Relaxed crystal structures

LuTaO4 (P21/c), no spin, relaxed in r2SCAN:
{"group": "P2_1/c", "cell": {"a": 5.323, "b": 5.057, "c": 9.905, "beta": 89.98}, "sites": [["Lu", "4e", 0.4679, 0.7572, 0.3828], ["Ta", "4e", 0.0369, 0.252, 0.3889], ["O", "4e", 0.3713, 0.1818, 0.3121], ["O", "4e", 0.1061, 0.6285, 0.2775], ["O", "4e", 0.7858, -0.0015, 0.4764], ["O", "4e", 0.7668, 0.4938, 0.4722]]}

LuTaO4 (P212121), no spin, relaxed in r2SCAN:
{"group": "P2_12_12_1", "cell": {"a": 5.207, "b": 5.161, "c": 9.98}, "sites": [["Lu", "4a", 0.4734, 0.7619, 0.3804], ["Ta", "4a", 0.041, 0.2441, 0.3894], ["O", "4a", 0.3586, 0.1505, 0.3031], ["O", "4a", 0.1101, 0.6055, 0.276], ["O", "4a", 0.7729, 0.0117, 0.4824], ["O", "4a", 0.7487, 0.4802, 0.4686]]}

ScTaO4 (P-1), no spin, relaxed in r2SCAN:
{"group": "P-1", "cell": {"a": 4.99, "b": 5.109, "c": 5.21, "alpha": 89.57, "beta": 99.68, "gamma": 88.93}, "sites": [["Sc", "2i", 0.2785, 0.4599, 0.7094], ["Ta", "2i", 0.2763, 0.0497, 0.2102], ["O", "2i", 0.0817, 0.3238, 0.3402], ["O", "2i", 0.0553, 0.1626, 0.8487], ["O", "2i", 0.4333, 0.7719, 0.4725], ["O", "2i", 0.4576, 0.7554, 0.9725]]}

LuTaO4 (P21/c), relaxed in r2SCAN:
{"group": "P2_1/c", "cell": {"a": 5.314, "b": 5.173, "c": 9.976, "beta": 89.32}, "sites": [["Lu", "4e", 0.4652, 0.6735, 0.1378], ["Ta", "4e", 0.042, 0.1669, 0.14], ["O", "4e", 0.3521, 0.2797, 0.0538], ["O", "4e", 0.1314, 0.812, 0.0284], ["O", "4e", 0.7758, 0.4224, 0.222], ["O", "4e", 0.7779, 0.9223, 0.2219]]}

LuTaO4 (P21/c), no spin, relaxed in r2SCAN:
{"group": "P2_1/c", "cell": {"a": 5.318, "b": 5.121, "c": 19.859, "beta": 89.45}, "sites": [["Lu", "4e", 0.4696, 0.6777, 0.0695], ["Lu", "4e", 0.5364, 0.1889, 0.1845], ["Ta", "4e", 0.0443, 0.1692, 0.0698], ["Ta", "4e", 0.965, 0.6775, 0.18], ["O", "4e", 0.3563, 0.2779, 0.0278], ["O", "4e", 0.1258, 0.8087, 0.0157], ["O", "4e", 0.7908, 0.4268, 0.1095], ["O", "4e", 0.7661, 0.9306, 0.1145], ["O", "4e", 0.2187, 0.4311, 0.1389], ["O", "4e", 0.2339, 0.9306, 0.1389], ["O", "4e", 0.634, 0.6001, 0.219], ["O", "4e", 0.8928, 0.0623, 0.2366]]}
